Relaxed structures: amorphous Ge5S60Te35

A learned potential made each cell by melting and quenching, and DFT then relaxed it at 0 K.

A cell of the glass, with its volume free (Ge5S60Te35), relaxed in r2SCAN+rVV10:
100
Lattice="14.4172 0 0 0 14.4172 0 0 0 14.4172" pbc="T T T"
S 9.199 10.737 0.3
S 0.427 3.326 0.56
Te 11.761 8.296 0.598
Te 10.82 3.174 0.918
S 1.057 1.39 0.983
Te 3.84 3.3 1.183
S 4.788 5.472 1.441
S 5.099 12.708 1.521
S 4.261 10.819 1.656
Te 13.19 12.985 1.652
Te 0.164 10.556 2.023
S 3.782 13.977 2.344
S 7.269 1.092 2.391
Te 7.003 4.78 2.386
Te 2.295 8.131 2.811
Te 8.754 12.646 2.906
Te 11.048 11.062 3.263
Te 10.908 5.085 3.449
S 0.639 6.484 3.438
S 8.882 8.019 3.36
Te 6.539 8.655 3.407
Te 9.435 1.229 3.525
S 13.377 2.395 3.599
Te 5.809 2.552 3.813
Te 2.129 3.525 3.899
Te 13.049 7.676 4.049
S 12.578 0.627 4.244
S 9.074 3.679 4.232
S 9.885 9.327 4.586
S 12.665 3.931 4.739
Te 0.667 11.408 4.68
S 2.175 1.407 4.824
S 4.059 4.594 4.773
Te 4.362 14.129 4.809
S 5.816 12.074 4.857
Te 2.747 9.53 5.116
S 7.715 12.746 5.135
Te 5.603 7.581 5.751
S 13.454 0.077 6.019
S 12.801 6.656 6.199
S 1.383 5.409 7.03
S 9.243 7.149 6.969
S 2.198 12.1 7.016
S 10.276 13.192 7.288
Te 11.283 8.431 7.409
Te 6.147 9.885 7.367
Te 11.735 0.637 7.616
Te 3.635 4.722 7.601
S 0.233 3.952 7.912
S 10.067 3.844 8.015
S 13.232 10.932 8.094
Te 2.404 0.964 8.676
Ge 9.19 5.745 8.72
Ge 11.179 11.701 8.682
S 9.866 9.954 8.932
S 6.577 12.347 8.899
S 6.935 5.475 9.082
Te 2.657 11.199 9.11
S 12.014 6.89 9.227
Te 1.734 8.499 9.182
S 6.62 3.48 9.294
S 7.016 8.675 9.293
S 4.634 0.841 9.528
Ge 1.08 3.962 10.024
S 2.977 5.086 10.009
Te 9.951 2.579 10.078
S 8.062 12.406 10.216
Ge 13.537 11.175 10.336
S 10.359 6.747 10.378
S 5.393 8.13 10.364
S 12.333 2.204 10.451
S 1.215 1.783 10.578
S 11.815 12.623 10.629
S 1.082 12.158 10.784
S 4.48 13.693 10.932
S 7.974 14.342 11.048
S 4.878 9.901 11.335
S 13.118 9.331 11.434
S 14.052 4.895 11.508
Te 5.733 3.278 11.662
Te 1.277 8.244 11.898
S 13.104 3.147 12.088
Te 7.214 5.356 12.695
S 4.604 14.413 12.767
S 3.347 7.066 12.855
Te 11.132 10.27 13.078
Te 7.386 10.517 13.169
S 10.531 1.54 13.343
Ge 4.447 8.894 13.314
Te 7.371 14.023 13.336
Te 13.57 13.43 13.436
S 10.884 5.03 13.644
S 1.303 0.202 13.787
S 9.8 14.278 14.148
S 2.053 4.277 14.163
S 6.443 8.485 14.221
Te 7.255 3.008 14.253
S 9.777 6.538 14.321
S 13.455 7.008 14.285
S 3.189 10.469 14.361

A cell of the glass, with its volume free (Ge5S60Te35), relaxed in r2SCAN+rVV10:
100
Lattice="14.3593 0 0 0 14.3593 0 0 0 14.3593" pbc="T T T"
S 4.306 6.938 0.142
S 8.783 6.167 0.151
S 13.444 12.782 0.306
S 5.263 8.676 0.575
S 2.13 0.324 0.728
S 14.295 5.083 0.715
Te 10.215 10.02 0.69
S 9.905 12.477 0.727
S 5.087 2.166 0.845
S 10.508 7.071 0.779
S 2.102 10.957 0.879
S 8.711 3.126 1.612
S 7.937 5.053 1.652
S 8.016 10.257 1.842
Te 12.081 4.385 1.923
Te 4.15 11.523 1.989
S 1.383 8.081 2.224
S 13.381 12.098 2.227
Te 6.766 8.41 2.567
S 13.741 2.768 2.785
Te 0.8 6.019 2.857
Te 12.143 0.912 2.959
Te 3.402 4.609 2.967
S 10.055 3.01 3.155
Te 10.129 12.8 3.166
S 3.799 13.709 3.189
S 13.988 13.634 3.42
Te 7.989 0.114 3.548
Te 9.95 7.14 4.032
S 12.239 7.987 3.977
S 3.341 10.2 4.118
S 1.338 10.606 4.395
S 6.655 12.524 4.358
Te 4.146 6.707 4.51
S 12.261 9.945 4.456
S 6.77 3.825 4.66
S 4.834 13.234 4.891
S 12.338 4.424 5.699
S 1.408 2.49 5.788
Te 11.813 1.187 5.889
Te 3.781 2.217 6.112
Te 6.257 5.605 6.116
S 10.943 13.313 6.121
S 1.098 4.537 6.151
S 0.924 11.323 6.239
Te 7.684 2.121 6.436
S 1.115 13.466 6.399
S 10.579 4.315 6.634
Te 9.713 6.66 6.722
Te 11.763 10 6.893
S 1.935 7.897 7.247
S 13.804 4.667 7.261
Te 3.561 9.891 7.294
S 5.357 8.395 7.374
S 8.175 11.061 7.416
S 12.99 8.016 7.546
Te 6.186 12.291 8.034
S 1.273 13.642 8.401
Te 7.081 3.936 8.465
S 0.415 8.34 8.521
Te 12.16 12.769 8.507
Te 8.803 0.137 8.579
Te 7.758 8.985 8.731
Te 3.935 1.71 8.78
S 3.282 13.736 8.916
Te 11.459 1.095 9.021
S 2.798 10.404 9.614
S 10.018 9.558 9.816
S 1.34 4.484 10.058
S 11.291 5.75 10.162
S 10.069 4.184 10.478
S 13.954 3.58 10.614
S 7.746 6.842 10.576
Te 7.664 1.425 10.683
S 4.015 6.451 10.785
Te 6.017 12.203 10.814
Te 4.653 9.754 10.954
S 0.071 1.743 11.434
Te 10.311 7.736 11.368
S 12.618 8.469 11.446
Te 12.315 12.771 11.426
Te 9.337 12.239 11.504
Te 14.325 10.78 11.676
Ge 2.193 5.622 11.798
S 1.514 12.697 12.004
S 4.179 1.236 12.118
S 6.973 7.852 12.218
S 6.315 4.297 12.49
S 8.541 14.259 12.523
Ge 5.361 6.337 12.591
S 1.237 7.436 12.652
Te 10.156 3.636 12.921
Ge 4.578 3.127 13.241
Te 11.448 1.256 13.298
S 13.835 1.878 13.378
Te 13.345 6.986 13.494
S 2.727 4.335 13.59
Ge 4.187 0.362 14.198
Ge 1.302 12.819 14.208
S 5.206 12.804 14.279

A cell of the glass, with its volume free (Ge5S60Te35), relaxed in r2SCAN+rVV10:
100
Lattice="14.3648 0 0 0 14.3648 0 0 0 14.3648" pbc="T T T"
S 13.723 2.623 0.493
Te 4.363 11.712 0.726
Te 12.672 7.253 0.796
Te 7.367 10.825 0.81
S 10.244 2.148 1.167
S 5.427 7.207 1.368
Te 10.249 10.629 1.378
S 9.172 5.682 1.549
Te 12.851 0 1.719
S 2.217 7.414 1.744
Te 5.166 14.245 1.661
S 3.822 6.062 1.886
S 8.918 0.853 1.965
S 11.11 5.478 1.972
Te 1.662 1.284 2.651
S 6.507 4.104 2.679
S 4.62 10.289 2.714
Te 13.805 12.015 2.793
S 14.284 5.085 3.02
S 3.418 14.061 3.374
Te 5.039 2.518 3.609
Ge 1.05 6.939 3.613
S 12.105 1.194 3.719
S 2.914 10.263 3.785
S 8.676 1.83 3.851
Te 9.919 8.404 3.917
S 13.784 8.444 4.009
S 7.387 8.77 4.094
Te 9.799 12.579 4.373
Te 7.753 5.267 4.455
S 7.01 1.148 4.648
S 13.426 4.408 4.749
S 1.098 1.921 4.908
Te 7.015 12.337 4.893
Ge 13.658 0.577 5.183
S 14.116 12.798 5.162
S 11.812 5.62 5.25
S 0.3 9.705 5.378
S 2.172 6.558 5.469
S 5.619 5.523 5.607
S 7.061 10 5.63
Te 10.59 10.342 5.733
Te 3.302 11.442 5.914
Ge 1.521 8.335 6.673
Te 9.444 2.316 6.938
S 11.866 2.68 6.911
S 3.702 1.94 7.12
S 12.86 0.922 7.257
S 12.087 5.985 7.258
S 3.383 9.436 7.285
Te 6.138 7.096 7.357
Te 8.814 6.538 7.486
S 12.719 7.908 7.668
S 5.588 2.146 7.874
S 6.336 0.205 8.166
S 1.635 4.096 8.372
S 3.22 5.386 8.392
S 0.237 7.763 8.452
Te 9.787 12.704 8.626
S 2.41 2.214 8.71
S 3.373 13.151 8.773
S 6.154 10.318 8.864
Te 9.152 4.186 8.979
S 13.11 11.301 9.177
Te 8.732 10.094 9.42
S 11.749 12.678 9.939
S 11.287 1.803 10.024
S 6.565 14.199 10.119
S 12.994 2.901 10.297
S 12.506 4.843 10.559
S 5.328 10.511 10.632
Te 3.841 6.026 10.663
Te 4.403 12.946 10.737
Te 6.132 3.632 10.885
S 2.275 7.871 10.974
S 9.543 6.224 11.145
Te 13.759 10.226 11.301
S 8.425 10.111 11.677
S 1.384 11.546 11.719
S 13.833 0.307 11.85
S 1.558 3.26 12.034
Te 7.271 7.367 12.248
Te 10.872 1.364 12.416
S 8.526 1.669 12.429
S 4.748 2.099 12.395
Te 0.48 6.963 12.389
Te 10.946 4.934 12.571
S 6.622 5.015 12.821
Ge 0.445 13.049 13.064
Ge 0.528 1.721 13.276
Te 4.758 8.057 13.528
Te 7.665 13.198 13.739
Te 2.385 4.634 13.835
Te 10.706 8.553 13.84
S 0.306 8.862 13.777
Te 10.506 12.76 13.79
S 1.947 0.059 14.033
S 4.409 2.994 14.122
Te 8.523 3.618 14.271
S 13.34 12.01 14.356

A cell of the glass, with its volume free (Ge5S60Te35), relaxed in r2SCAN+rVV10:
100
Lattice="14.4258 0 0 0 14.4258 0 0 0 14.4258" pbc="T T T"
Te 12.045 4.779 0.361
S 7.255 7.383 0.418
S 7.268 2.548 0.556
S 1.891 2.993 0.64
S 12.609 13.516 0.736
S 12.434 7.122 0.807
S 3.764 12.897 0.797
S 3.725 2.113 0.995
Te 8.585 0.406 1.3
Te 9.411 11.757 1.367
S 7.301 10.744 1.737
S 9.332 5.129 1.755
S 13.868 14.298 2.065
Te 6.619 4.084 2.222
S 4.131 9.499 2.291
S 13.233 1.856 2.394
Ge 3.208 11.471 2.478
S 4.468 2.79 2.747
S 10.132 1.125 2.852
Te 0.514 7.186 2.943
S 1.016 11.387 2.894
Te 0.88 2.884 2.962
S 6.743 14.367 2.982
Te 11.732 10.87 3.401
Ge 10.168 5.641 3.658
S 10.547 7.848 3.782
Te 2.98 6.937 4.046
S 12.048 4.516 4.192
S 4.155 12.532 4.303
Te 6.849 7.62 4.478
S 7.675 13.987 4.703
Te 5.404 9.929 4.864
Ge 0.943 12.372 4.9
S 2.681 13.838 4.94
Te 8.518 1.937 4.985
S 2.654 4.817 5.237
S 13.286 10.226 5.228
Te 9.628 11.068 5.222
S 13.483 13.574 5.304
Te 13.729 7.777 5.406
S 8.968 4.952 5.464
S 14.24 2.783 5.765
Te 9.663 8.37 6.047
Ge 10.982 4.089 6.107
S 5.672 3.046 6.161
S 10.578 1.837 6.253
Te 0.626 4.919 6.599
S 1.159 10.961 6.639
S 6.311 6.501 6.712
S 0.896 1.334 6.825
Te 6.822 11.237 6.998
S 4.066 2.199 7.053
S 7.367 2.434 7.167
S 13.943 14.299 7.164
S 5.091 7.687 7.672
S 11.777 4.973 7.92
Te 3.117 11.811 7.856
Te 1.603 8.204 8.01
Te 11.9 8.604 8.134
S 11.968 11.076 8.13
S 3.536 3.696 8.417
S 8.672 8.452 8.849
Te 5.593 14.267 9.01
Te 6.555 9.321 9.07
Te 9.347 5.13 9.213
S 3.183 9.806 9.162
S 11.555 12.09 9.834
S 0.412 2.84 9.927
Te 1.925 6.283 9.932
S 9.516 2.871 9.981
S 6.842 5.34 10.026
S 9.525 12.416 10.104
Te 1.966 13.897 10.197
S 5.601 1.714 10.528
Te 3.261 2.483 10.486
S 14.417 1.027 10.563
S 6.332 12.642 10.705
Te 13.464 7.971 11.107
S 0.491 12.141 11.1
S 5.584 8.199 11.841
Te 10.493 3.932 12.003
S 3.866 11.089 12.138
Te 6.472 4.802 12.262
Te 1.575 8.164 12.329
Te 11.989 9.878 12.346
S 5.174 12.695 12.357
S 11.33 0.386 12.469
S 4.731 6.564 12.581
S 8.316 9.963 12.57
Te 9.383 12.185 12.628
Te 14.002 4.459 12.795
Ge 1.793 11.696 12.876
S 13.132 0.053 13.334
S 8.18 6.497 13.338
S 10.296 1.896 13.403
Te 1.742 5.564 14.012
Te 6.356 9.655 14.012
S 1.029 10.018 14.083
S 2.071 13.474 14.244
Te 10.608 8.383 14.255

A cell of the glass, with its volume free (Ge5S60Te35), relaxed in r2SCAN+rVV10:
100
Lattice="14.4131 0 0 0 14.4131 0 0 0 14.4131" pbc="T T T"
Te 3.844 11.768 0.328
S 2.877 0.634 0.504
Te 8.768 0.879 0.521
Ge 0.782 9.788 1.073
S 1.151 4.201 1.154
S 6.687 10.111 1.16
S 0.407 7.554 1.417
Te 6.806 7.72 1.425
S 13.444 4.451 1.461
Te 10.435 7.522 1.452
S 6.811 14.222 1.519
Te 4.164 6.975 1.674
Te 11.529 12.288 1.825
Te 10.946 0.52 2.151
Te 7.58 4.442 2.157
S 10.468 5.458 2.337
Te 5.187 3.024 2.47
S 0.267 0.31 2.583
S 12.148 8.812 2.828
S 0.847 10.978 2.908
Te 2.726 0.488 2.969
S 1.772 3.826 3.02
S 6.25 0.919 3.138
S 13.707 7.593 3.157
Te 3.314 10.856 3.416
Te 6.573 11.049 3.481
S 2.272 5.573 4.1
S 11.094 11.702 4.196
S 13.746 0.255 4.361
Te 12.544 3.435 4.581
S 7.008 9.216 4.888
Te 9.862 2.676 5.083
Te 4.962 7.813 5.052
Te 9.278 12.939 5.124
S 7.23 5.309 5.337
S 3.412 9.555 5.522
S 0.922 5.869 5.594
S 11.518 6.332 5.652
Te 0.229 12.854 5.78
S 4.209 13.797 5.811
Te 2.094 0.442 6.253
Te 6.857 2.146 6.424
S 12.905 9.597 6.354
Te 10.646 0.478 6.512
Te 8.62 6.44 6.781
S 13.033 3.301 6.857
S 0.235 8.955 7.234
Te 1.462 4.338 7.44
Te 4.158 4.84 7.375
S 7.297 14.401 7.476
Te 12.573 5.777 7.588
S 9.643 10.179 7.757
Ge 5.221 13.606 7.798
S 5.654 11.41 8.145
S 9.112 4.373 8.299
S 6.821 7.343 8.258
Ge 11.784 9.895 8.283
S 7.314 3.567 8.398
S 3.385 8.499 8.492
S 2.033 11.923 8.63
Ge 0.42 10.399 8.995
Ge 3.794 10.614 9.107
S 12.936 11.591 9.179
S 10.656 6.829 9.302
S 4.075 0.298 9.368
S 14.317 1.075 9.355
S 12.391 1.183 9.739
S 9.787 13.026 9.715
S 12 8.253 9.83
Te 8.628 10.848 9.9
Te 4.339 5.024 10.226
S 13.473 4.35 10.313
S 2.563 3.351 10.414
Te 2.293 7.419 10.403
Te 8.015 7.665 10.408
S 12.039 3.07 10.806
S 0.715 9.35 10.899
S 3.94 10.738 11.348
Te 1.063 0.043 11.39
Te 5.17 14.072 11.426
Te 7.25 1.426 11.503
S 5.995 8.15 11.773
S 10.168 10.495 11.8
S 5.836 10.198 11.894
Te 9.258 14.005 11.905
Te 1.093 4.423 12.021
S 10.074 5.438 12.287
S 13.541 11.415 12.696
S 9.688 8.807 12.758
S 12.3 13 13.05
S 3.653 4.818 13.132
Te 13.69 0.652 13.283
Te 11.867 6.899 13.292
S 9.402 3.898 13.405
S 3.494 6.756 13.738
S 2.493 9.922 14.043
S 7.556 4.453 14.077
S 12.62 4.537 14.068
S 13.315 10.029 14.185
S 2.033 13.34 14.188

A cell of the glass, with its volume free (Ge5S60Te35), relaxed in r2SCAN+rVV10:
100
Lattice="14.3604 0 0 0 14.3604 0 0 0 14.3604" pbc="T T T"
S 13.777 3.211 0.01
Ge 2.793 7.319 0.128
Te 11.06 13.46 0.13
Te 12.823 5.526 0.161
S 5.025 7.362 0.193
S 7.696 11.571 0.23
S 4.982 9.388 0.572
Te 4.448 0.434 0.73
S 12.017 8.537 0.814
Te 9.609 10.006 0.895
S 3.714 12.748 1.424
S 6.745 0.579 1.51
Ge 7.768 12.955 1.947
S 1.956 8.222 2.003
S 10.642 3.42 2.308
S 5.26 4.084 2.28
S 2.071 2.806 2.384
Te 7.788 4.838 2.495
Te 0.778 13.551 2.492
S 9.656 13.923 2.575
Te 10.434 6.009 2.837
Te 3.891 9.512 2.801
S 12.024 11.17 3.023
S 13.547 4.165 3.139
S 1.278 4.443 3.153
S 4.237 5.518 3.249
S 13.115 0.305 3.429
Te 6.576 7.328 3.466
S 6.855 11.607 3.508
Te 9.065 8.543 3.714
Te 2.599 0.808 3.99
S 10.389 2.567 4.113
Te 14.233 10.61 4.117
Te 10.687 12.232 4.696
S 6.464 0.746 4.919
Te 13.02 8.208 4.914
Te 8.361 3.576 5.158
S 2.218 9.344 5.179
Ge 6.241 12.899 5.206
S 12.481 13.975 5.202
Te 12.811 4.857 5.358
S 4.044 12.564 5.445
Te 4.146 4.306 5.57
S 1.375 0.884 5.92
Te 1.771 5.731 5.994
Ge 3.357 10.681 6.467
S 11.28 10.68 6.558
S 12.97 2.998 6.792
Ge 7.446 0.63 6.938
S 9.295 1.814 6.994
Te 8.966 7.721 7.036
S 14.094 7.991 7.042
S 7.584 12.694 6.986
S 5.213 9.729 7.351
S 4.254 1.321 7.72
Te 0.955 2.907 7.703
S 10.907 6.49 7.653
S 3.718 3.284 7.996
Te 7.231 5.575 7.968
S 2.112 11.451 8.158
S 4.527 8.012 8.262
Te 10.934 12.345 8.261
S 2.149 5.978 8.459
S 13.959 14.193 8.583
S 6.056 1.134 8.678
Te 12.453 8.008 8.874
S 3.507 12.786 8.929
S 13.206 12.371 9.125
Te 8.847 4.006 9.348
S 0.643 4.855 9.255
S 13.122 1.269 9.775
Te 8.073 10.413 10.009
S 4.089 8.356 10.206
S 0.21 9.47 10.227
S 4.62 11.876 10.293
Te 1.648 7.818 10.908
Te 7.941 12.994 10.959
S 5.525 3.807 11.132
S 0.103 1.774 11.255
S 3.637 4.356 11.418
S 11.687 4.192 11.525
S 6.512 5.672 11.495
Te 10.665 13.272 11.505
S 9.522 1.405 11.602
S 8.4 5.06 11.676
Te 10.955 10.28 11.696
Te 1.691 13.304 11.809
S 3.188 1.013 11.922
S 13.07 5.532 12.097
Te 6.853 9.015 12.085
S 3.467 11.861 12.159
S 4.917 0.337 12.609
Te 12.316 2.095 12.858
S 2.147 8.903 13.014
Te 13.061 9.876 13.471
S 3.644 4.237 13.554
Te 8.752 7.844 13.6
Te 9.561 1.949 13.937
S 1.976 5.25 14.07
S 13.216 12.176 14.26
